Relaxed point defects in ZrSi (Cmcm)

Each is one defect in a periodic cell, named by the atoms that it adds and removes. Nearby atoms may have rearranged, and its site needn't be the most stable one. Unless it was free, the lattice is the bulk crystal's, which may come from another functional.

Sb in place of one Zr atom (SbSi24Zr23), relaxed in r2SCAN:
48
Lattice="0 -9.9454 0 5.6522 4.9727 -7.5213 5.6522 -4.9727 7.5213" pbc="T T T"
Sb 5.652 -3.061 -6.581
Si 5.652 -0.524 -6.581
Zr 5.652 -6.398 -4.697
Si 3.758 -4.236 -4.686
Si 7.547 -4.236 -4.686
Zr 3.79 -1.449 -4.722
Zr 7.514 -1.449 -4.722
Si 5.652 0.83 -4.671
Si 3.744 -5.77 -2.811
Si 7.561 -5.77 -2.811
Zr 5.652 -3.563 -2.803
Si 5.652 -0.794 -2.832
Zr 3.769 1.429 -2.826
Zr 7.535 1.429 -2.826
Si 1.895 -9.209 -0.955
Si 5.652 -9.202 -0.951
Si 9.41 -9.209 -0.955
Zr 1.862 -6.421 -0.919
Zr 5.652 -6.437 -0.95
Zr 9.442 -6.421 -0.919
Si 3.762 -4.225 -0.934
Si 7.543 -4.225 -0.934
Zr 3.791 -1.476 -0.948
Zr 7.513 -1.476 -0.948
Zr 3.803 -8.527 0.94
Zr 7.501 -8.527 0.94
Si 3.773 -5.771 0.94
Si 7.531 -5.771 0.94
Zr 1.903 -3.502 0.94
Zr 5.652 -3.55 0.94
Zr 9.401 -3.502 0.94
Si 1.918 -0.781 0.94
Si 5.652 -0.792 0.94
Si 9.386 -0.781 0.94
Zr 3.791 -11.421 2.829
Zr 7.513 -11.421 2.829
Si 5.652 -9.202 2.831
Zr 5.652 -6.437 2.83
Si 3.762 -4.225 2.815
Si 7.543 -4.225 2.815
Si 5.652 -10.739 4.712
Zr 3.769 -8.516 4.706
Zr 7.535 -8.516 4.706
Si 3.744 -5.77 4.691
Si 7.561 -5.77 4.691
Zr 5.652 -3.563 4.683
Si 5.652 -9.116 6.552
Zr 5.652 -6.398 6.577

Sb in place of one Si atom (SbSi23Zr24), relaxed in r2SCAN:
48
Lattice="0 -9.9454 0 5.6522 4.9727 -7.5213 5.6522 -4.9727 7.5213" pbc="T T T"
Zr 5.652 -3.646 -6.581
Sb 5.652 -0.856 -6.581
Zr 5.652 -6.405 -4.714
Si 3.763 -4.202 -4.707
Si 7.542 -4.202 -4.707
Zr 3.702 -1.463 -4.632
Zr 7.602 -1.463 -4.632
Si 5.652 0.864 -4.611
Si 3.791 -5.738 -2.842
Si 7.514 -5.738 -2.842
Zr 5.652 -3.52 -2.824
Si 5.652 -0.768 -2.815
Zr 3.756 1.451 -2.806
Zr 7.548 1.451 -2.806
Zr 1.95 -6.435 -1.009
Zr 9.354 -6.435 -1.009
Si 1.89 -9.175 -0.934
Si 5.652 -9.174 -0.934
Si 9.415 -9.175 -0.934
Zr 5.652 -6.417 -0.942
Si 3.776 -4.201 -0.946
Si 7.529 -4.201 -0.946
Zr 3.769 -1.446 -0.941
Zr 7.535 -1.446 -0.941
Zr 3.772 -8.499 0.94
Zr 7.533 -8.499 0.94
Si 3.776 -5.743 0.94
Si 7.528 -5.743 0.94
Zr 1.898 -3.517 0.94
Zr 5.652 -3.529 0.94
Zr 9.406 -3.517 0.94
Si 1.903 -0.784 0.94
Si 5.652 -0.774 0.94
Si 9.402 -0.784 0.94
Zr 3.769 -11.392 2.821
Zr 7.535 -11.392 2.821
Si 5.652 -9.174 2.814
Zr 5.652 -6.417 2.822
Si 3.776 -4.201 2.826
Si 7.529 -4.201 2.826
Si 5.652 -10.714 4.695
Zr 3.756 -8.494 4.686
Zr 7.548 -8.494 4.686
Si 3.791 -5.738 4.722
Si 7.514 -5.738 4.722
Zr 5.652 -3.52 4.705
Si 5.652 -9.081 6.492
Zr 5.652 -6.405 6.594

Nb in place of one Zr atom (NbSi24Zr23), relaxed in r2SCAN:
48
Lattice="0 -9.9454 0 5.6522 4.9727 -7.5213 5.6522 -4.9727 7.5213" pbc="T T T"
Nb 5.652 -3.544 -6.581
Si 5.652 -0.824 -6.581
Zr 5.652 -6.421 -4.699
Si 3.8 -4.193 -4.721
Si 7.505 -4.193 -4.721
Zr 3.775 -1.452 -4.702
Zr 7.53 -1.452 -4.702
Si 5.652 0.76 -4.698
Si 3.772 -5.739 -2.823
Si 7.532 -5.739 -2.823
Zr 5.652 -3.524 -2.823
Si 5.652 -0.772 -2.811
Zr 3.761 1.445 -2.81
Zr 7.543 1.445 -2.81
Si 1.852 -9.166 -0.92
Si 5.652 -9.168 -0.933
Si 9.452 -9.166 -0.92
Zr 1.878 -6.425 -0.939
Zr 5.652 -6.416 -0.937
Zr 9.427 -6.425 -0.939
Si 3.768 -4.197 -0.94
Si 7.537 -4.197 -0.94
Zr 3.756 -1.438 -0.932
Zr 7.548 -1.438 -0.932
Zr 3.757 -8.498 0.94
Zr 7.547 -8.498 0.94
Si 3.767 -5.744 0.94
Si 7.537 -5.744 0.94
Zr 1.875 -3.535 0.94
Zr 5.652 -3.525 0.94
Zr 9.429 -3.535 0.94
Si 1.862 -0.766 0.94
Si 5.652 -0.772 0.94
Si 9.442 -0.766 0.94
Zr 3.756 -11.383 2.813
Zr 7.548 -11.383 2.813
Si 5.652 -9.168 2.814
Zr 5.652 -6.416 2.818
Si 3.768 -4.197 2.821
Si 7.537 -4.197 2.821
Si 5.652 -10.718 4.692
Zr 3.761 -8.5 4.69
Zr 7.543 -8.5 4.69
Si 3.772 -5.739 4.703
Si 7.532 -5.739 4.703
Zr 5.652 -3.524 4.704
Si 5.652 -9.186 6.578
Zr 5.652 -6.421 6.58

Nb in place of one Si atom (NbSi23Zr24), relaxed in r2SCAN:
48
Lattice="0 -9.9454 0 5.6522 4.9727 -7.5213 5.6522 -4.9727 7.5213" pbc="T T T"
Zr 5.652 -3.653 -6.581
Nb 5.652 -0.949 -6.581
Zr 5.652 -6.409 -4.701
Si 3.759 -4.208 -4.702
Si 7.546 -4.208 -4.702
Si 5.652 0.768 -4.677
Zr 3.725 -1.428 -4.625
Zr 7.58 -1.428 -4.625
Si 3.784 -5.739 -2.838
Si 7.521 -5.739 -2.838
Zr 5.652 -3.519 -2.823
Si 5.652 -0.75 -2.796
Zr 3.769 1.456 -2.811
Zr 7.535 1.456 -2.811
Zr 1.928 -6.401 -1.016
Zr 9.377 -6.401 -1.016
Si 1.893 -9.181 -0.939
Si 5.652 -9.163 -0.927
Si 9.411 -9.181 -0.939
Zr 5.652 -6.398 -0.928
Si 3.763 -4.191 -0.945
Si 7.541 -4.191 -0.945
Zr 3.773 -1.44 -0.938
Zr 7.531 -1.44 -0.938
Zr 3.765 -8.502 0.94
Zr 7.539 -8.502 0.94
Si 3.741 -5.73 0.94
Si 7.563 -5.73 0.94
Zr 1.864 -3.525 0.94
Zr 5.652 -3.525 0.94
Zr 9.44 -3.525 0.94
Si 1.904 -0.788 0.94
Si 5.652 -0.769 0.94
Si 9.401 -0.788 0.94
Zr 3.773 -11.385 2.818
Zr 7.531 -11.385 2.818
Si 5.652 -9.163 2.807
Zr 5.652 -6.398 2.808
Si 3.763 -4.191 2.825
Si 7.541 -4.191 2.825
Si 5.652 -10.695 4.676
Zr 3.769 -8.49 4.692
Zr 7.535 -8.49 4.692
Si 3.784 -5.739 4.718
Si 7.521 -5.739 4.718
Zr 5.652 -3.519 4.704
Si 5.652 -9.178 6.558
Zr 5.652 -6.409 6.581

V in place of one Zr atom (Si24VZr23, net moment 0.6 μB), relaxed in r2SCAN:
48
Lattice="0 -9.9454 0 5.6522 4.9727 -7.5213 5.6522 -4.9727 7.5213" pbc="T T T"
V 5.652 -3.569 -6.581
Si 5.652 -0.869 -6.581
Zr 5.652 -6.419 -4.7
Si 3.83 -4.181 -4.743
Si 7.474 -4.181 -4.743
Zr 3.772 -1.451 -4.701
Zr 7.532 -1.451 -4.701
Si 5.652 0.755 -4.702
Si 3.771 -5.733 -2.829
Si 7.533 -5.733 -2.829
Zr 5.652 -3.524 -2.824
Si 5.652 -0.774 -2.812
Zr 3.759 1.444 -2.807
Zr 7.545 1.444 -2.807
Si 1.822 -9.154 -0.898
Si 5.652 -9.167 -0.933
Si 9.483 -9.154 -0.898
Zr 1.88 -6.424 -0.939
Zr 5.652 -6.415 -0.94
Zr 9.424 -6.424 -0.939
Si 3.767 -4.197 -0.94
Si 7.537 -4.197 -0.94
Zr 3.754 -1.435 -0.929
Zr 7.551 -1.435 -0.929
Zr 3.757 -8.498 0.94
Zr 7.547 -8.498 0.94
Si 3.767 -5.748 0.94
Si 7.537 -5.748 0.94
Zr 1.874 -3.538 0.94
Zr 5.652 -3.524 0.94
Zr 9.431 -3.538 0.94
Si 1.853 -0.765 0.94
Si 5.652 -0.77 0.94
Si 9.452 -0.765 0.94
Zr 3.754 -11.38 2.81
Zr 7.551 -11.38 2.81
Si 5.652 -9.167 2.814
Zr 5.652 -6.415 2.82
Si 3.767 -4.197 2.821
Si 7.537 -4.197 2.821
Si 5.652 -10.719 4.692
Zr 3.759 -8.501 4.687
Zr 7.545 -8.501 4.687
Si 3.771 -5.733 4.709
Si 7.533 -5.733 4.709
Zr 5.652 -3.524 4.705
Si 5.652 -9.19 6.582
Zr 5.652 -6.419 6.58

V in place of one Si atom (Si23VZr24, net moment 1.5 μB), relaxed in r2SCAN:
48
Lattice="0 -9.9454 0 5.6522 4.9727 -7.5213 5.6522 -4.9727 7.5213" pbc="T T T"
Zr 5.652 -3.558 -6.581
V 5.652 -0.859 -6.581
Zr 5.652 -6.406 -4.697
Si 3.762 -4.205 -4.699
Si 7.542 -4.205 -4.699
Zr 3.758 -1.433 -4.671
Zr 7.546 -1.433 -4.671
Si 5.652 0.752 -4.715
Si 3.77 -5.748 -2.824
Si 7.535 -5.748 -2.824
Zr 5.652 -3.53 -2.818
Si 5.652 -0.762 -2.805
Zr 3.771 1.45 -2.819
Zr 7.533 1.45 -2.819
Zr 1.894 -6.406 -0.97
Zr 9.41 -6.406 -0.97
Si 1.89 -9.178 -0.942
Si 5.652 -9.169 -0.935
Si 9.414 -9.178 -0.942
Zr 5.652 -6.406 -0.931
Si 3.764 -4.195 -0.941
Si 7.541 -4.195 -0.941
Zr 3.773 -1.442 -0.937
Zr 7.531 -1.442 -0.937
Zr 3.771 -8.506 0.94
Zr 7.533 -8.506 0.94
Si 3.746 -5.738 0.94
Si 7.558 -5.738 0.94
Zr 1.875 -3.515 0.94
Zr 5.652 -3.529 0.94
Zr 9.429 -3.515 0.94
Si 1.891 -0.778 0.94
Si 5.652 -0.775 0.94
Si 9.413 -0.778 0.94
Zr 3.773 -11.388 2.817
Zr 7.531 -11.388 2.817
Si 5.652 -9.169 2.815
Zr 5.652 -6.406 2.811
Si 3.764 -4.195 2.822
Si 7.541 -4.195 2.822
Si 5.652 -10.707 4.686
Zr 3.771 -8.495 4.699
Zr 7.533 -8.495 4.699
Si 3.77 -5.748 4.705
Si 7.535 -5.748 4.705
Zr 5.652 -3.53 4.698
Si 5.652 -9.193 6.595
Zr 5.652 -6.406 6.578

Sc in place of one Zr atom (ScSi24Zr23), relaxed in r2SCAN:
48
Lattice="0 -9.9454 0 5.6522 4.9727 -7.5213 5.6522 -4.9727 7.5213" pbc="T T T"
Sc 5.652 -3.523 -6.581
Si 5.652 -0.775 -6.581
Zr 5.652 -6.417 -4.704
Si 3.771 -4.196 -4.704
Si 7.533 -4.196 -4.704
Zr 3.763 -1.443 -4.698
Zr 7.541 -1.443 -4.698
Si 5.652 0.776 -4.705
Si 3.765 -5.745 -2.824
Si 7.539 -5.745 -2.824
Zr 5.652 -3.528 -2.821
Si 5.652 -0.774 -2.824
Zr 3.77 1.445 -2.824
Zr 7.534 1.445 -2.824
Si 1.881 -9.169 -0.937
Si 5.652 -9.174 -0.943
Si 9.424 -9.169 -0.937
Zr 1.889 -6.416 -0.943
Zr 5.652 -6.418 -0.945
Zr 9.415 -6.416 -0.943
Si 3.767 -4.203 -0.939
Si 7.537 -4.203 -0.939
Zr 3.772 -1.449 -0.941
Zr 7.532 -1.449 -0.941
Zr 3.774 -8.499 0.94
Zr 7.531 -8.499 0.94
Si 3.768 -5.751 0.94
Si 7.536 -5.751 0.94
Zr 1.886 -3.525 0.94
Zr 5.652 -3.526 0.94
Zr 9.419 -3.525 0.94
Si 1.888 -0.773 0.94
Si 5.652 -0.771 0.94
Si 9.416 -0.773 0.94
Zr 3.772 -11.394 2.821
Zr 7.532 -11.394 2.821
Si 5.652 -9.174 2.824
Zr 5.652 -6.418 2.825
Si 3.767 -4.203 2.82
Si 7.537 -4.203 2.82
Si 5.652 -10.72 4.705
Zr 3.77 -8.5 4.704
Zr 7.534 -8.5 4.704
Si 3.765 -5.745 4.704
Si 7.539 -5.745 4.704
Zr 5.652 -3.528 4.702
Si 5.652 -9.169 6.585
Zr 5.652 -6.417 6.584

Sc in place of one Si atom (ScSi23Zr24), relaxed in r2SCAN:
48
Lattice="0 -9.9454 0 5.6522 4.9727 -7.5213 5.6522 -4.9727 7.5213" pbc="T T T"
Zr 5.652 -3.707 -6.581
Sc 5.652 -0.947 -6.581
Zr 5.652 -6.394 -4.701
Si 3.757 -4.212 -4.702
Si 7.547 -4.212 -4.702
Si 5.652 0.789 -4.683
Zr 3.689 -1.447 -4.592
Zr 7.615 -1.447 -4.592
Si 3.79 -5.744 -2.843
Si 7.514 -5.744 -2.843
Zr 5.652 -3.509 -2.828
Si 5.652 -0.75 -2.82
Zr 3.764 1.464 -2.805
Zr 7.54 1.464 -2.805
Zr 1.963 -6.42 -1.049
Zr 9.341 -6.42 -1.049
Si 3.771 -4.194 -0.952
Si 7.533 -4.194 -0.952
Si 1.895 -9.184 -0.939
Si 5.652 -9.165 -0.932
Si 9.409 -9.184 -0.939
Zr 5.652 -6.395 -0.923
Zr 3.776 -1.439 -0.935
Zr 7.528 -1.439 -0.935
Zr 3.762 -8.498 0.94
Zr 7.543 -8.498 0.94
Si 3.717 -5.73 0.94
Si 7.588 -5.73 0.94
Zr 1.891 -3.502 0.94
Zr 5.652 -3.53 0.94
Zr 9.413 -3.502 0.94
Si 1.904 -0.789 0.94
Si 5.652 -0.771 0.94
Si 9.4 -0.789 0.94
Zr 3.776 -11.384 2.815
Zr 7.528 -11.384 2.815
Si 5.652 -9.165 2.812
Zr 5.652 -6.395 2.804
Si 3.771 -4.194 2.832
Si 7.533 -4.194 2.832
Si 5.652 -10.695 4.7
Zr 3.764 -8.481 4.686
Zr 7.54 -8.481 4.686
Si 3.79 -5.744 4.723
Si 7.514 -5.744 4.723
Zr 5.652 -3.509 4.709
Si 5.652 -9.157 6.563
Zr 5.652 -6.394 6.581

Bi in place of one Zr atom (BiSi24Zr23), relaxed in r2SCAN:
48
Lattice="0 -9.9454 0 5.6522 4.9727 -7.5213 5.6522 -4.9727 7.5213" pbc="T T T"
Bi 5.652 -3.198 -6.581
Si 5.652 -0.542 -6.581
Zr 5.652 -6.389 -4.706
Si 3.714 -4.243 -4.663
Si 7.591 -4.243 -4.663
Zr 3.774 -1.437 -4.712
Zr 7.531 -1.437 -4.712
Si 5.652 0.834 -4.685
Si 3.747 -5.772 -2.808
Si 7.558 -5.772 -2.808
Zr 5.652 -3.556 -2.821
Si 5.652 -0.784 -2.84
Zr 3.778 1.434 -2.838
Zr 7.526 1.434 -2.838
Si 1.938 -9.216 -0.978
Si 5.652 -9.197 -0.954
Si 9.366 -9.216 -0.978
Zr 5.652 -6.43 -0.951
Zr 3.796 -1.474 -0.953
Zr 7.508 -1.474 -0.953
Zr 1.879 -6.41 -0.929
Zr 9.426 -6.41 -0.929
Si 3.766 -4.222 -0.937
Si 7.538 -4.222 -0.937
Zr 3.803 -8.517 0.94
Zr 7.501 -8.517 0.94
Si 3.776 -5.763 0.94
Si 7.528 -5.763 0.94
Zr 1.907 -3.503 0.94
Zr 5.652 -3.544 0.94
Zr 9.397 -3.503 0.94
Si 1.943 -0.794 0.94
Si 5.652 -0.784 0.94
Si 9.362 -0.794 0.94
Zr 3.796 -11.419 2.833
Zr 7.508 -11.419 2.833
Si 5.652 -9.197 2.834
Zr 5.652 -6.43 2.831
Si 3.766 -4.222 2.817
Si 7.538 -4.222 2.817
Si 5.652 -10.729 4.72
Zr 3.778 -8.512 4.719
Zr 7.526 -8.512 4.719
Si 3.747 -5.772 4.688
Si 7.558 -5.772 4.688
Zr 5.652 -3.556 4.701
Si 5.652 -9.112 6.566
Zr 5.652 -6.389 6.586

Bi in place of one Si atom (BiSi23Zr24), relaxed in r2SCAN:
48
Lattice="0 -9.9454 0 5.6522 4.9727 -7.5213 5.6522 -4.9727 7.5213" pbc="T T T"
Zr 5.652 -3.692 -6.581
Bi 5.652 -0.894 -6.581
Zr 5.652 -6.4 -4.721
Si 3.76 -4.2 -4.708
Si 7.545 -4.2 -4.708
Zr 3.674 -1.466 -4.609
Zr 7.63 -1.466 -4.609
Si 5.652 0.892 -4.593
Si 3.8 -5.736 -2.85
Si 7.505 -5.736 -2.85
Zr 5.652 -3.517 -2.828
Si 5.652 -0.767 -2.819
Zr 3.753 1.452 -2.803
Zr 7.551 1.452 -2.803
Zr 1.978 -6.439 -1.032
Zr 9.326 -6.439 -1.032
Si 1.892 -9.173 -0.933
Si 5.652 -9.176 -0.933
Si 9.412 -9.173 -0.933
Zr 5.652 -6.418 -0.943
Si 3.779 -4.201 -0.949
Si 7.525 -4.201 -0.949
Zr 3.771 -1.446 -0.942
Zr 7.534 -1.446 -0.942
Zr 3.773 -8.5 0.94
Zr 7.531 -8.5 0.94
Si 3.779 -5.742 0.94
Si 7.525 -5.742 0.94
Zr 1.909 -3.508 0.94
Zr 5.652 -3.53 0.94
Zr 9.395 -3.508 0.94
Si 1.911 -0.787 0.94
Si 5.652 -0.775 0.94
Si 9.393 -0.787 0.94
Zr 3.771 -11.392 2.822
Zr 7.534 -11.392 2.822
Si 5.652 -9.176 2.814
Zr 5.652 -6.418 2.824
Si 3.779 -4.201 2.829
Si 7.525 -4.201 2.829
Si 5.652 -10.712 4.699
Zr 3.753 -8.493 4.683
Zr 7.551 -8.493 4.683
Si 3.8 -5.736 4.731
Si 7.505 -5.736 4.731
Zr 5.652 -3.517 4.708
Si 5.652 -9.054 6.473
Zr 5.652 -6.4 6.601
